Relaxed structures: Fm-3m NiO(100) on Fd-3m MgAl2O4(100)

2 cells of NiO(100) on 1 of MgAl2O4(100), with [011] along [011]; the film is strained by −2.8% and −2.9% in the plane and +1.7% along its normal. The learned potential PET-MAD placed the film on the substrate, for up to three pairs of terminations. DFT then relaxed up to 6 Å on each side of the interface, with the rest of the substrate held and the rest of the film rigid, and the same atoms of each slab alone.

The interface (18 Al, 9 Mg, 36 Ni and 72 O atoms), relaxed in r2SCAN+rVV10:
135
Lattice="5.7005 0 0 0 5.7005 0 0 0 51.2" pbc="T T F"
O 1.285 3.203 6.562
O 4.088 4.568 7.11
Al 5.66 3.941 7.195
Mg 2.751 3.095 7.733
O 5.614 1.124 8.806
Al 4.183 5.614 8.845
O 2.785 1.272 8.912
O 0.094 4.374 8.936
Al 1.347 0.054 9.17
O 2.715 4.439 9.181
Mg 0.008 2.702 9.976
O 4.086 0.012 10.855
O 1.56 0.078 10.974
Al 2.87 1.448 10.998
Al 2.835 4.282 11.019
O 1.573 2.844 11.121
O 4.125 2.849 11.099
Mg 5.639 5.698 12.021
O 2.85 1.578 12.913
O 2.85 4.122 12.913
Al 1.425 2.85 13.021
Al 4.275 2.85 13.021
O 0 1.578 13.129
O 0 4.122 13.129
Mg 2.85 0 14.029
O 1.272 2.85 14.928
O 4.429 2.85 14.928
Al 0 1.425 15.036
Al 0 4.275 15.036
O 1.272 0 15.145
O 4.429 0 15.145
Mg 2.85 2.85 16.044
O 0 1.272 16.943
O 0 4.429 16.943
Al 1.425 0 17.052
Al 4.275 0 17.052
O 2.85 1.272 17.16
O 2.85 4.429 17.16
Mg 0 2.85 18.059
O 1.578 0 18.959
O 4.122 0 18.959
Al 2.85 1.425 19.067
Al 2.85 4.275 19.067
O 1.578 2.85 19.175
O 4.122 2.85 19.175
Mg 5.695 5.651 20.08
O 2.856 1.57 21.002
O 2.852 4.124 20.996
O 0.002 1.577 21.127
Al 1.429 2.863 21.095
Al 4.276 2.868 21.091
O 0.007 4.098 21.241
Mg 2.876 5.673 22.175
Al 5.683 1.34 22.927
O 1.268 2.78 22.998
O 4.435 2.782 23.082
O 4.518 5.691 23.174
Al 5.677 4.241 23.308
O 1.282 0.063 23.374
Mg 2.817 2.435 24.118
O 0.344 4.209 25.119
Al 1.415 5.583 25.326
O 2.576 1.148 25.429
Ni 5.585 4.029 27.207
O 1.303 5.481 27.184
Ni 2.77 1.248 27.406
O 4.188 5.477 27.543
Ni 5.575 1.238 27.581
O 1.316 2.657 27.584
O 4.188 2.659 27.581
Ni 2.768 4.044 27.599
O 2.755 1.214 29.615
O 5.625 1.214 29.631
Ni 1.33 2.657 29.621
Ni 4.193 2.659 29.631
O 2.748 4.095 29.64
Ni 4.196 5.494 29.605
O 5.622 4.087 29.676
Ni 1.334 5.495 29.666
Ni 2.764 1.236 31.739
O 4.184 2.659 31.75
Ni 5.611 4.085 31.749
Ni 5.61 1.236 31.757
O 1.339 2.657 31.761
Ni 2.763 4.085 31.758
O 1.338 5.515 31.754
O 4.184 5.512 31.758
O 2.761 1.244 33.865
O 5.612 1.244 33.865
Ni 1.336 2.67 33.865
Ni 4.186 2.67 33.865
O 2.761 4.095 33.865
O 5.612 4.095 33.865
Ni 1.336 5.52 33.865
Ni 4.186 5.52 33.865
Ni 2.761 1.249 35.976
Ni 5.612 1.249 35.976
O 1.336 2.675 35.976
O 4.186 2.675 35.976
Ni 2.761 4.1 35.976
Ni 5.612 4.1 35.976
O 1.336 5.525 35.976
O 4.186 5.525 35.976
O 2.761 1.254 38.086
O 5.612 1.254 38.086
Ni 1.336 2.679 38.086
Ni 4.186 2.679 38.086
O 2.761 4.105 38.086
O 5.612 4.105 38.086
Ni 1.336 5.53 38.086
Ni 4.186 5.53 38.086
Ni 2.76 1.254 40.231
Ni 5.611 1.254 40.231
O 1.335 2.679 40.21
O 4.185 2.679 40.21
Ni 2.76 4.104 40.231
Ni 5.61 4.104 40.231
O 1.335 5.529 40.21
O 4.185 5.529 40.21
O 2.759 1.254 42.346
O 5.609 1.254 42.346
O 2.759 4.104 42.348
O 5.609 4.104 42.348
Ni 1.334 2.679 42.368
Ni 4.184 2.679 42.368
Ni 1.334 5.529 42.368
Ni 4.184 5.529 42.368
Ni 2.759 1.254 44.504
Ni 5.609 1.254 44.504
O 1.334 2.68 44.511
O 4.184 2.68 44.511
Ni 2.759 4.105 44.504
Ni 5.609 4.105 44.504
O 1.334 5.529 44.511
O 4.184 5.529 44.511

The strained slab of Fm-3m NiO(100) alone (36 Ni and 36 O atoms), relaxed in r2SCAN+rVV10:
72
Lattice="5.7005 0 0 0 5.7005 0 0 0 30.24" pbc="T T F"
Ni 2.76 1.212 6.674
Ni 5.609 1.212 6.674
O 1.334 2.64 6.661
O 4.185 2.64 6.661
Ni 2.759 4.062 6.674
Ni 5.61 4.062 6.674
O 1.334 5.49 6.661
O 4.184 5.49 6.661
Ni 1.335 2.651 8.75
Ni 4.185 2.651 8.75
Ni 1.335 5.501 8.75
Ni 4.185 5.501 8.75
O 2.76 1.227 8.764
O 5.61 1.227 8.764
O 2.76 4.077 8.764
O 5.61 4.077 8.764
Ni 2.761 1.226 10.882
Ni 5.611 1.226 10.882
O 1.335 2.651 10.887
O 4.186 2.651 10.887
Ni 2.76 4.077 10.882
Ni 5.611 4.077 10.882
O 1.335 5.501 10.887
O 4.186 5.501 10.887
O 2.762 1.226 13.01
O 5.612 1.226 13.01
Ni 1.337 2.651 13.01
Ni 4.187 2.651 13.01
O 2.762 4.076 13.01
O 5.612 4.076 13.01
Ni 1.337 5.502 13.01
Ni 4.187 5.502 13.01
Ni 2.762 1.231 15.12
Ni 5.612 1.231 15.12
O 1.337 2.656 15.12
O 4.187 2.656 15.12
Ni 2.762 4.081 15.12
Ni 5.612 4.081 15.12
O 1.337 5.506 15.12
O 4.187 5.506 15.12
O 2.762 1.236 17.231
O 5.612 1.236 17.231
Ni 1.337 2.661 17.231
Ni 4.187 2.661 17.231
O 2.762 4.086 17.231
O 5.612 4.086 17.231
Ni 1.337 5.511 17.231
Ni 4.187 5.511 17.231
Ni 2.761 1.236 19.375
Ni 5.611 1.236 19.375
O 1.335 2.661 19.354
O 4.186 2.661 19.354
Ni 2.76 4.086 19.376
Ni 5.611 4.086 19.376
O 1.335 5.511 19.355
O 4.185 5.511 19.355
O 2.759 1.236 21.491
O 5.609 1.236 21.491
Ni 1.334 2.661 21.512
Ni 4.184 2.661 21.512
O 2.759 4.086 21.492
O 5.61 4.086 21.492
Ni 1.334 5.511 21.512
Ni 4.184 5.511 21.512
Ni 2.759 1.236 23.648
Ni 5.61 1.236 23.648
Ni 2.759 4.086 23.649
Ni 5.609 4.086 23.649
O 1.334 2.661 23.655
O 4.184 2.661 23.655
O 1.334 5.511 23.655
O 4.184 5.511 23.655
